Relaxed structures from a DFT study of interstitial H near the interface of amorphous Al2O3 on amorphous InGaZn4O7

They can include metastable forms and reference structures, such as a clean host or a free molecule. Learned potentials proposed many of the starting structures, and made any amorphous part.

A periodic cell (Al52Ga11HIn11O155Zn44, net moment 1 μB), relaxed in r2SCAN:
274
Lattice="11 0 0 0 11 0 0 0 25.5228" pbc="T T T"
Al 3.623 1.359 0.051
Zn 3.574 4.407 0.05
Zn 0.558 1.338 0.214
O 5.529 3.915 0.174
O 8.561 7.754 0.168
Al 10.687 4.588 0.361
Zn 2.244 6.978 0.384
Zn 5.087 8.639 0.381
Ga 6.645 0.503 0.518
Zn 10.515 7.912 0.451
O 7.006 9.734 0.582
In 7.557 5.815 0.667
O 3.206 8.848 0.792
Zn 8.622 2.304 1.433
O 2.992 5.608 1.445
O 6.008 7.2 1.428
O 3.96 1.875 1.709
O 10.426 1.557 1.841
O 6.876 1.367 2.126
O 7.765 3.982 2.071
O 0.874 7.606 2.095
In 7.75 8.452 2.12
O 10.856 4.479 2.15
In 5.705 3.198 2.28
Zn 4.463 6.521 2.39
Zn 1.359 5.705 2.593
O 8.691 6.599 2.563
Zn 2.366 8.901 2.638
Zn 10.734 10.894 2.807
O 9.546 9.364 2.95
O 1.68 10.681 3.035
Ga 3.055 0.953 3.058
Zn 0.339 2.777 3.171
O 4.873 4.879 3.327
Zn 10.488 7.686 3.538
In 8.952 4.819 3.643
O 3.798 7.909 3.627
O 6.955 9.583 3.651
O 2.166 2.434 3.808
O 4.41 10.982 3.822
Zn 6.316 0.621 3.853
O 5.492 2.513 4.386
Zn 5.27 8.954 4.446
O 1.959 5.462 4.453
Ga 8.652 10.016 4.599
O 10.207 3.362 4.712
In 3.434 3.841 4.676
O 10.289 0.163 4.794
Zn 5.744 5.753 4.836
O 0.929 8.369 4.853
O 9.966 6.297 5.038
Zn 2.612 7.299 5.084
O 7.571 5.018 5.276
Zn 1.014 10.311 5.251
O 7.676 0.439 5.353
O 6.359 7.387 5.569
Zn 4.314 0.532 5.698
In 0.388 4.817 5.756
O 8.932 8.635 5.786
Zn 9.448 1.577 5.91
Ga 8.134 6.862 5.912
O 4.658 4.662 6.099
O 2.461 0.245 6.175
In 6.465 3.24 6.177
O 5.073 9.762 6.208
In 10.756 7.936 6.61
O 1.858 3.579 6.656
O 3.278 7.727 6.837
Zn 6.66 10.8 6.911
O 5.417 1.462 7.038
Zn 1.547 1.651 7.019
O 8.219 2.471 7.134
Zn 5.374 8.158 7.25
O 0.598 6.157 7.433
O 0.785 9.515 7.427
Zn 2.85 9.602 7.4
O 10.732 1.488 7.584
O 8.766 6.894 7.727
Zn 4.701 5.117 7.981
O 6.269 4.037 8.207
Zn 2.37 6.79 8.227
O 6.775 9.608 8.423
Zn 9.728 2.87 8.531
Ga 2.002 3.831 8.519
O 5.614 6.757 8.533
Zn 4.257 1.179 8.571
Zn 0.073 10.844 8.63
Zn 7.014 2.343 8.778
Zn 7.321 5.622 8.846
O 2.586 2.113 8.887
Zn 10.27 5.716 8.947
O 3.869 10.295 8.92
O 3.138 5.122 9.127
In 8.37 8.504 9.156
O 8.814 4.47 9.329
O 0.423 3.999 9.412
O 9.54 10.141 9.677
O 2.367 7.732 9.848
O 5.711 1.388 9.924
O 8.584 2.04 10.055
Zn 5.714 10.225 10.068
O 10.445 7.148 10.24
O 1.181 10.964 10.25
O 7.543 7.067 10.412
Zn 5.538 7.277 10.391
In 2.86 9.605 10.688
Ga 8.584 0.372 10.806
In 2.158 1.694 10.975
Ga 8.443 3.673 11.092
Ga 1.087 7.263 11.052
Zn 3.483 5.107 11.208
O 4.782 8.84 11.242
O 6.619 3.899 11.323
O 7.2 10.355 11.332
Ga 5.425 2.47 11.374
Zn 0.438 4.387 11.373
Zn 10.801 9.976 11.408
O 3.723 3.185 11.511
Zn 8.992 6.938 11.723
O 3.499 0.312 11.808
O 9.632 4.926 11.82
O 4.95 6.138 11.936
O 1.724 5.767 12.028
O 1.205 8.805 12.047
O 9.792 0.422 12.178
O 0.742 2.653 12.168
O 9.411 8.65 12.611
Zn 6.476 5.289 12.746
O 8.457 2.634 12.863
Zn 4.756 7.845 12.975
Zn 7.766 9.596 13.013
O 5.643 1.626 13.116
Ga 10.188 1.978 13.133
Al 4.132 0.531 13.409
O 8.012 6.213 13.562
Zn 10.992 8.572 13.702
Zn 9.689 5.274 13.769
O 3.031 7.53 13.867
Zn 4.312 3.264 14.03
Al 2.023 6.071 14
Ga 7.12 2.417 14.1
O 6.362 8.327 14.092
Zn 1.573 2.663 14.152
O 2.728 4.426 14.218
O 0.244 6.643 14.192
O 3.202 1.659 14.286
O 6.193 4.072 14.32
O 4.243 9.982 14.325
O 0.187 1.229 14.431
O 10.517 3.706 14.38
O 7.225 10.654 14.592
O 1.241 9.615 14.825
Al 7.613 7.307 14.914
Al 2.865 8.919 14.929
Al 5.808 9.767 15.238
Al 0.355 10.972 15.568
O 9.143 7.844 15.659
O 7.807 1.895 15.752
Al 8.144 0.184 15.975
Al 5.905 4.784 16.035
O 4.361 5.703 15.998
O 1.836 6.026 15.98
Al 0.182 6.72 16.021
O 9.707 10.394 15.99
O 4.583 3.251 16.133
Al 10.749 3.758 16.098
Al 2.969 4.434 16.125
O 1.488 3.256 16.247
O 6.865 6.392 16.211
O 5.323 0.164 16.548
O 10.101 5.412 16.555
O 3.2 8.424 16.582
O 6.422 8.929 16.689
O 7.386 4.151 16.98
O 0.35 8.197 17.044
Al 9.706 8.898 16.989
O 0.916 0.532 17.058
Al 4.824 1.791 17.087
O 9.838 2.871 17.253
Al 3.477 6.498 17.38
Al 1.612 2 17.526
Al 7.941 2.513 17.525
Al 8.553 5.352 17.522
O 7.731 0.08 17.731
Al 6.368 7.475 17.754
Al 1.925 8.669 17.817
O 3.282 1.542 17.939
O 3.057 4.73 17.914
H 8.913 7.451 18.003
Al 6.088 10.275 17.976
O 6.144 2.342 18.196
O 5.002 6.556 18.415
O 7.687 6.552 18.579
O 2.412 7.211 18.622
O 9.54 9.54 18.681
O 2.217 10.041 18.847
O 1.087 2.95 18.92
O 8.766 1.95 19.127
Al 10.196 3.099 19.109
O 9.186 4.619 19.093
O 5.962 8.826 19.053
O 5.091 0.141 19.334
Al 8.95 0.191 19.254
Al 3.329 0.351 19.254
Al 2.5 4.194 19.471
Al 5.727 3.1 19.714
O 3.931 3.116 20.1
O 6.45 4.695 20.06
O 1.132 5.304 20.074
Al 5.185 5.942 20.066
Al 9.994 8.541 20.055
Al 8.175 5.608 20.184
O 0.718 8.417 20.165
O 10.689 0.296 20.288
Al 2.02 6.976 20.333
O 9.254 7.052 20.442
Al 1.18 10.158 20.431
O 3.567 5.59 20.633
Al 5.036 8.656 20.563
O 7.758 10.824 20.562
O 2.455 0.43 20.799
Al 6.105 0.357 20.872
O 10.528 3.059 20.952
O 3.308 8.348 20.98
O 5.897 2.081 21.148
O 5.854 7.167 21.178
Al 0.582 4.376 21.437
Al 10.744 1.461 21.686
O 9.532 9.211 21.654
O 5.304 9.989 21.666
Al 4.244 2.645 21.848
O 8.405 5.552 22.03
O 2.197 3.767 22.055
O 1.833 6.646 22.145
Al 9.027 7.321 22.186
Al 8.41 10.502 22.235
O 0.962 10.073 22.375
O 9.235 1.148 22.538
Al 3.289 5.348 22.511
Al 2.352 0.328 22.592
O 3.963 1.159 22.78
O 4.717 4.095 22.814
Al 2.972 8.082 22.753
O 1.069 1.63 22.948
O 6.836 0.336 23.001
O 10.802 4.813 22.985
O 7.63 7.953 23
Al 5.973 7.232 23.079
O 4.213 6.841 23.159
O 10.438 7.498 23.271
O 7.556 3.393 23.401
Al 8.969 4.586 23.356
Al 10.619 9.318 23.38
Al 5.071 10.573 23.394
O 3.263 9.853 23.498
Al 7.896 1.673 23.562
Al 0.824 6.367 23.67
Al 1.65 3.277 23.789
O 8.965 9.957 23.904
Al 6.041 4.23 23.999
O 2.286 5.103 24.098
O 5.756 8.875 24.1
O 6.543 5.892 24.199
O 1.941 7.872 24.235
Al 7.7 8.895 24.558
O 3.034 2.751 24.767
Al 2.122 9.577 25.02
O 5.05 0.42 25.093
O 0.405 3.169 25.127
O 9.078 4.736 25.138
O 0.297 9.543 25.097
O 8.015 1.486 25.287
O 0.342 6.156 25.437
O 2.178 0.33 25.509

A periodic cell (Al52Ga11HIn11O155Zn44, charge +1), relaxed in r2SCAN:
274
Lattice="11 0 0 0 11 0 0 0 25.5228" pbc="T T T"
Al 3.623 1.35 0.047
Zn 3.588 4.386 0.058
O 5.548 3.895 0.173
O 8.573 7.74 0.167
Zn 0.575 1.329 0.279
Al 10.73 4.574 0.42
Zn 2.248 6.988 0.41
Zn 5.089 8.635 0.396
Ga 6.637 0.491 0.521
Zn 10.52 7.887 0.497
O 7.005 9.72 0.584
In 7.563 5.799 0.689
O 3.206 8.845 0.79
Zn 8.615 2.293 1.436
O 3.003 5.597 1.439
O 6.012 7.194 1.425
O 3.954 1.876 1.7
O 10.418 1.557 1.865
O 6.869 1.359 2.12
O 7.765 3.967 2.088
O 0.886 7.597 2.098
In 7.755 8.44 2.13
O 10.883 4.48 2.197
In 5.703 3.191 2.292
Zn 4.471 6.514 2.394
O 8.684 6.578 2.549
Zn 1.391 5.702 2.619
Zn 2.374 8.909 2.652
Zn 10.739 10.884 2.824
O 9.554 9.35 2.951
O 1.684 10.691 3.001
Ga 3.058 0.955 3.059
Zn 0.343 2.764 3.206
O 4.88 4.876 3.333
Zn 10.509 7.69 3.556
O 3.805 7.909 3.62
In 8.957 4.814 3.654
O 6.962 9.581 3.651
O 2.177 2.435 3.815
O 4.416 10.976 3.807
Zn 6.323 0.614 3.851
O 5.483 2.506 4.394
Zn 5.268 8.963 4.445
O 1.977 5.468 4.47
Ga 8.656 10.016 4.602
O 10.209 3.359 4.735
In 3.442 3.84 4.693
O 10.293 0.16 4.798
Zn 5.749 5.763 4.839
O 0.946 8.377 4.851
O 9.976 6.301 5.029
Zn 2.628 7.304 5.089
O 7.68 0.443 5.346
O 7.577 5.026 5.282
Zn 1.007 10.316 5.293
O 6.368 7.398 5.566
Zn 4.328 0.562 5.677
In 0.395 4.826 5.76
O 8.944 8.637 5.786
Zn 9.453 1.587 5.906
Ga 8.141 6.868 5.912
O 4.672 4.67 6.104
O 2.477 0.27 6.161
In 6.471 3.251 6.18
O 5.06 9.777 6.205
In 10.768 7.943 6.613
O 1.873 3.594 6.653
O 3.297 7.735 6.835
Zn 6.657 10.813 6.902
O 5.426 1.474 7.035
Zn 1.559 1.669 7.011
O 8.222 2.474 7.136
Zn 5.393 8.168 7.245
O 0.609 6.168 7.434
O 0.805 9.535 7.401
Zn 2.898 9.623 7.367
O 10.743 1.507 7.574
O 8.779 6.902 7.725
Zn 4.711 5.129 7.983
O 6.275 4.046 8.213
Zn 2.384 6.805 8.222
O 6.773 9.611 8.404
Zn 9.734 2.885 8.521
Ga 2.01 3.852 8.515
O 5.625 6.767 8.532
Zn 4.263 1.202 8.562
Zn 0.083 10.858 8.605
Zn 7.02 2.35 8.774
Zn 7.326 5.633 8.843
O 2.595 2.135 8.884
Zn 10.274 5.733 8.944
O 3.879 10.318 8.91
O 3.146 5.138 9.131
In 8.368 8.515 9.141
O 8.822 4.484 9.323
O 0.43 4.015 9.409
O 9.548 10.15 9.652
O 2.374 7.746 9.842
O 5.714 1.404 9.919
Zn 5.713 10.238 10.047
O 8.597 2.058 10.053
O 10.451 7.165 10.239
O 1.18 10.98 10.231
O 7.549 7.083 10.409
Zn 5.545 7.294 10.387
In 2.863 9.626 10.665
Ga 8.589 0.381 10.774
In 2.151 1.713 10.955
Ga 1.095 7.279 11.043
Ga 8.446 3.692 11.081
Zn 3.49 5.129 11.198
O 4.781 8.859 11.227
O 6.624 3.91 11.326
O 7.208 10.365 11.3
Ga 5.424 2.487 11.363
Zn 0.437 4.409 11.363
Zn 10.803 9.982 11.371
O 3.724 3.206 11.529
Zn 8.996 6.963 11.715
O 3.485 0.334 11.793
O 9.632 4.942 11.814
O 4.954 6.156 11.938
O 1.724 5.786 12.031
O 1.215 8.827 12.033
O 0.725 2.664 12.15
O 9.784 0.414 12.163
O 9.421 8.664 12.624
Zn 6.479 5.301 12.743
O 8.463 2.651 12.878
Zn 4.756 7.872 12.955
Zn 7.78 9.632 12.984
O 5.627 1.641 13.11
Ga 10.18 1.969 13.099
Al 4.104 0.561 13.393
O 8.014 6.238 13.552
Zn 0.027 8.606 13.668
Zn 9.681 5.294 13.753
O 3.035 7.551 13.864
Zn 4.3 3.281 13.991
Al 2.026 6.09 13.985
O 6.385 8.402 14.031
Ga 7.111 2.412 14.093
Zn 1.557 2.702 14.108
O 2.711 4.437 14.208
O 0.245 6.686 14.197
O 3.177 1.683 14.28
O 6.189 4.073 14.315
O 4.227 10.016 14.313
O 0.17 1.272 14.431
O 10.546 3.766 14.386
O 7.232 10.732 14.562
O 1.244 9.64 14.84
Al 7.584 7.34 14.882
Al 2.872 8.938 14.927
Al 5.81 9.831 15.176
Al 0.359 0.01 15.554
O 9.064 7.841 15.748
O 7.801 1.941 15.781
Al 8.127 0.222 15.974
Al 5.875 4.811 16.005
O 4.311 5.693 15.978
O 1.838 6.035 15.984
Al 0.21 6.747 16.011
O 9.701 10.44 15.965
O 4.579 3.262 16.127
Al 10.787 3.8 16.094
Al 2.962 4.424 16.107
O 6.697 6.446 16.087
O 1.496 3.252 16.251
O 5.331 0.212 16.526
O 10.17 5.453 16.605
O 3.192 8.425 16.582
O 6.353 8.975 16.625
Al 9.707 8.955 16.932
O 7.386 4.253 17.018
O 0.871 0.552 17.072
Al 4.821 1.813 17.083
O 0.321 8.204 17.06
O 9.809 2.998 17.266
Al 3.464 6.469 17.371
Al 1.626 1.997 17.519
Al 7.929 2.578 17.512
Al 8.671 5.317 17.556
Al 6.303 7.492 17.598
O 7.722 0.03 17.723
Al 1.921 8.648 17.808
O 3.283 1.525 17.94
O 3.045 4.718 17.906
Al 6.056 10.271 17.945
O 6.156 2.374 18.19
O 7.907 6.839 18.197
O 5.056 6.487 18.38
O 2.421 7.196 18.625
O 9.436 9.393 18.654
O 2.185 10.014 18.849
O 1.089 2.931 18.92
H 8.254 7.214 19.036
O 5.921 8.792 18.997
O 8.781 1.921 19.078
Al 10.214 3.064 19.105
Al 8.916 0.141 19.221
O 9.176 4.629 19.168
O 5.078 0.129 19.328
Al 3.309 0.325 19.251
Al 2.514 4.182 19.461
Al 5.73 3.091 19.721
O 3.95 3.124 20.082
O 6.508 4.708 20.084
O 1.136 5.265 20.096
Al 5.2 5.951 20.058
Al 9.955 8.494 20.065
O 0.672 8.349 20.172
O 10.643 0.222 20.255
Al 2.035 6.944 20.34
Al 8.201 5.363 20.425
O 8.982 7.053 20.39
Al 1.158 10.11 20.429
Al 5.03 8.652 20.543
O 7.745 10.797 20.549
O 3.585 5.584 20.62
O 2.416 0.41 20.787
Al 6.095 0.352 20.877
O 10.53 3.013 20.942
O 3.296 8.338 20.97
O 5.901 2.082 21.147
O 5.86 7.167 21.171
Al 0.636 4.288 21.449
O 9.494 9.141 21.645
Al 10.739 1.398 21.673
O 5.297 9.972 21.655
Al 4.205 2.655 21.853
O 2.27 3.711 22.049
O 8.544 5.508 22.143
O 1.852 6.616 22.144
Al 9.005 7.322 22.214
Al 8.396 10.469 22.225
O 0.922 10.067 22.36
O 9.226 1.11 22.52
Al 3.318 5.334 22.518
Al 2.338 0.321 22.586
O 3.958 1.139 22.747
O 4.756 4.096 22.8
Al 2.976 8.069 22.752
O 1.056 1.626 22.932
O 6.832 0.315 22.983
O 10.886 4.695 23.023
O 7.614 7.93 23.019
Al 5.961 7.229 23.102
O 4.217 6.833 23.152
O 10.459 7.453 23.233
O 7.601 3.372 23.411
Al 10.626 9.283 23.406
Al 5.059 10.559 23.387
Al 9.067 4.497 23.457
O 3.245 9.843 23.481
Al 7.9 1.637 23.563
Al 0.861 6.341 23.684
Al 1.645 3.271 23.806
O 8.967 9.924 23.888
Al 6.067 4.213 24.006
O 2.31 5.083 24.09
O 5.743 8.869 24.101
O 6.553 5.878 24.201
O 1.949 7.853 24.232
Al 7.699 8.881 24.576
O 3.058 2.738 24.739
Al 2.123 9.565 25.022
O 5.048 0.41 25.079
O 0.3 9.506 25.103
O 0.445 3.155 25.181
O 9.113 4.691 25.208
O 8.02 1.454 25.285
O 0.356 6.138 25.439
O 2.175 0.324 25.485

A periodic cell (Al52Ga11HIn11O155Zn44, charge +1), relaxed in r2SCAN:
274
Lattice="11 0 0 0 11 0 0 0 25.5228" pbc="T T T"
Al 3.617 1.342 0.033
Zn 3.515 4.351 0.043
Zn 0.557 1.325 0.221
O 5.476 3.859 0.182
O 8.57 7.747 0.182
Al 10.687 4.551 0.34
Zn 2.234 6.988 0.424
Zn 5.094 8.632 0.404
Ga 6.646 0.493 0.522
Zn 10.519 7.881 0.452
O 7.013 9.724 0.585
In 7.578 5.816 0.693
O 3.21 8.845 0.801
Zn 8.615 2.305 1.432
O 2.986 5.577 1.428
O 6.018 7.193 1.444
O 3.923 1.875 1.692
O 10.422 1.551 1.839
O 6.864 1.365 2.126
O 7.75 3.979 2.076
O 10.854 4.448 2.132
O 0.882 7.587 2.093
In 7.754 8.453 2.133
In 5.688 3.187 2.278
Zn 4.458 6.504 2.374
Zn 1.348 5.673 2.581
O 8.701 6.595 2.57
Zn 2.366 8.9 2.646
Zn 10.723 10.892 2.81
O 9.547 9.359 2.969
O 1.674 10.68 3.038
Ga 3.049 0.951 3.056
Zn 0.332 2.766 3.177
O 4.87 4.872 3.325
Zn 10.491 7.677 3.532
In 8.942 4.813 3.648
O 3.806 7.901 3.614
O 6.958 9.586 3.665
O 2.159 2.427 3.817
O 4.408 10.977 3.814
Zn 6.322 0.611 3.853
O 5.469 2.501 4.397
O 1.953 5.46 4.444
Zn 5.26 8.962 4.447
Ga 8.656 10.019 4.615
O 10.203 3.367 4.715
In 3.432 3.84 4.665
O 10.294 0.171 4.804
Zn 5.743 5.762 4.826
O 0.94 8.383 4.838
O 9.954 6.309 5.041
Zn 2.615 7.295 5.065
Zn 1.038 10.334 5.232
O 7.563 5.014 5.28
O 7.678 0.446 5.363
O 6.363 7.39 5.569
Zn 4.336 0.566 5.685
In 0.38 4.833 5.747
O 8.93 8.645 5.815
Zn 9.442 1.582 5.919
Ga 8.136 6.866 5.923
O 4.652 4.669 6.087
O 2.479 0.279 6.17
In 6.461 3.249 6.178
O 5.068 9.778 6.213
In 10.771 7.977 6.592
O 1.841 3.59 6.662
O 3.293 7.74 6.809
Zn 6.666 10.795 6.922
Zn 1.528 1.666 6.992
O 5.43 1.471 7.055
O 8.219 2.485 7.15
Zn 5.399 8.166 7.244
O 0.587 6.188 7.416
O 0.804 9.547 7.422
Zn 2.884 9.621 7.373
O 10.732 1.508 7.602
O 8.725 6.881 7.746
Zn 4.691 5.139 7.952
O 6.251 4.051 8.214
Zn 2.364 6.819 8.184
O 6.796 9.587 8.425
Zn 9.712 2.885 8.543
Ga 1.965 3.85 8.515
O 5.591 6.769 8.543
Zn 4.241 1.218 8.566
Zn 0.079 10.858 8.636
Zn 7 2.356 8.772
Zn 7.297 5.646 8.84
Zn 10.222 5.749 8.892
O 3.865 10.334 8.916
O 2.596 2.17 8.95
O 3.115 5.15 9.098
In 8.394 8.496 9.222
O 8.789 4.489 9.34
O 0.384 4.052 9.396
O 9.545 10.175 9.699
O 2.307 7.811 9.776
O 5.704 1.401 9.927
Zn 5.702 10.226 10.035
O 8.556 2.07 10.1
O 10.344 7.197 10.193
O 1.161 0.02 10.279
Zn 5.541 7.31 10.393
O 7.52 7.064 10.464
In 2.841 9.657 10.672
Ga 8.535 0.376 10.793
Ga 0.999 7.356 10.936
In 2.149 1.74 11.016
Ga 8.425 3.73 11.079
Zn 3.495 5.153 11.076
O 4.742 8.861 11.222
O 7.191 10.303 11.307
Ga 5.447 2.456 11.389
O 6.613 3.905 11.367
Zn 0.362 4.423 11.355
Zn 10.789 10.085 11.452
O 3.768 3.26 11.619
O 3.492 0.355 11.821
Zn 8.962 6.933 11.81
O 9.585 4.976 11.873
O 1.682 5.834 11.896
O 4.9 6.158 11.929
O 1.173 8.839 12.012
O 0.69 2.697 12.138
O 9.677 0.461 12.227
O 9.391 8.645 12.667
Zn 6.409 5.309 12.758
Zn 4.748 7.891 12.946
O 8.491 2.824 13.039
Zn 7.748 9.611 13.033
O 5.703 1.571 13.089
Ga 10.181 1.998 13.156
Al 4.136 0.588 13.423
O 7.932 6.175 13.65
Al 1.98 6.137 13.693
Zn 0.009 8.627 13.687
Zn 4.175 3.461 13.774
Zn 9.344 4.908 13.871
O 3.043 7.541 13.852
Ga 7.048 2.433 14.142
O 6.308 8.354 14.079
O 3.256 1.813 14.219
Zn 1.537 2.684 14.21
O 0.252 1.186 14.344
O 6.033 4.068 14.331
O 2.635 4.582 14.259
O 0.415 6.798 14.286
O 10.691 3.774 14.448
O 4.179 10.034 14.356
O 7.185 10.654 14.614
O 1.237 9.649 14.839
Al 2.829 8.921 14.916
Al 7.476 7.303 14.97
Al 5.749 9.798 15.245
Al 0.368 0.016 15.569
O 7.827 1.908 15.774
O 8.841 7.983 15.843
Al 8.111 0.188 15.981
Al 0.062 6.713 16.024
O 9.713 10.476 15.953
Al 5.761 4.78 16.073
O 4.141 5.732 16.094
Al 10.994 4.063 16.176
Al 2.891 4.398 16.165
O 6.639 6.399 16.216
O 1.613 3.077 16.257
O 4.528 3.344 16.3
O 1.271 5.484 16.395
O 9.776 5.557 16.358
O 5.323 0.219 16.548
O 3.056 8.331 16.573
O 6.124 8.883 16.707
O 7.309 4.183 16.947
O 0.244 8.18 17.043
Al 9.66 9.013 16.959
O 0.891 0.474 17.11
Al 4.834 1.823 17.139
O 9.97 3.093 17.222
Al 3.581 6.702 17.438
Al 8.018 2.622 17.463
Al 8.467 5.374 17.52
Al 1.617 1.933 17.593
O 7.721 10.886 17.703
Al 6.395 7.474 17.804
Al 1.799 8.651 17.853
O 3.3 1.508 17.992
H 1.969 5.09 18.039
Al 6.039 10.24 17.971
O 2.869 4.701 18.113
O 6.219 2.312 18.21
O 5.008 6.55 18.484
O 7.744 6.612 18.563
O 2.379 7.189 18.622
O 9.508 9.432 18.68
O 2.231 10.007 18.849
O 8.861 1.863 18.93
O 1.112 2.88 19.01
Al 10.217 3.102 19.062
O 9.113 4.575 19.073
O 6.001 8.811 19.102
Al 8.946 0.119 19.201
O 5.108 0.117 19.349
Al 3.349 0.302 19.275
Al 5.82 3.055 19.729
Al 2.511 4.055 19.829
O 6.457 4.674 20.062
O 1.08 5.321 20.059
Al 5.19 5.897 20.122
O 0.727 8.41 20.124
Al 9.995 8.491 20.066
O 4.027 3.039 20.172
Al 8.163 5.63 20.153
O 10.686 0.259 20.277
Al 1.991 6.964 20.345
Al 1.176 10.146 20.44
O 9.343 6.973 20.469
Al 5.06 8.61 20.588
O 7.802 10.813 20.555
O 3.566 5.524 20.66
O 2.472 0.384 20.806
Al 6.145 0.292 20.868
O 10.44 3.065 20.927
O 3.327 8.294 20.976
O 6.032 2.031 21.161
O 5.866 7.121 21.21
Al 0.43 4.434 21.411
Al 10.731 1.464 21.644
O 9.528 9.167 21.649
O 5.333 9.943 21.677
Al 4.434 2.554 21.885
O 2.093 3.804 21.9
O 8.35 5.543 22.027
O 1.824 6.643 22.145
Al 9.03 7.289 22.2
Al 8.441 10.486 22.235
O 0.971 10.035 22.376
O 9.249 1.135 22.539
Al 3.273 5.316 22.513
Al 2.368 0.297 22.589
O 4.015 1.097 22.765
O 4.71 4.048 22.827
Al 2.981 8.049 22.761
O 1.087 1.62 22.878
O 6.861 0.29 23.014
O 10.736 4.824 22.987
O 7.636 7.922 23.025
Al 5.981 7.195 23.112
O 4.213 6.792 23.167
O 10.44 7.48 23.288
O 7.526 3.363 23.419
Al 8.906 4.587 23.367
Al 10.633 9.292 23.395
Al 5.092 10.526 23.405
O 3.273 9.818 23.494
Al 7.907 1.647 23.568
Al 1.629 3.235 23.717
Al 0.82 6.344 23.677
O 8.987 9.936 23.903
Al 6.022 4.201 24.04
O 2.251 5.028 24.038
O 5.755 8.839 24.116
O 6.546 5.855 24.233
O 1.958 7.832 24.248
Al 7.715 8.883 24.566
O 3.022 2.707 24.696
Al 2.13 9.553 25.019
O 5.05 0.396 25.096
O 0.397 3.135 25.08
O 9.065 4.714 25.148
O 0.311 9.508 25.105
O 8.024 1.466 25.293
O 0.353 6.12 25.439
O 2.171 0.315 25.473
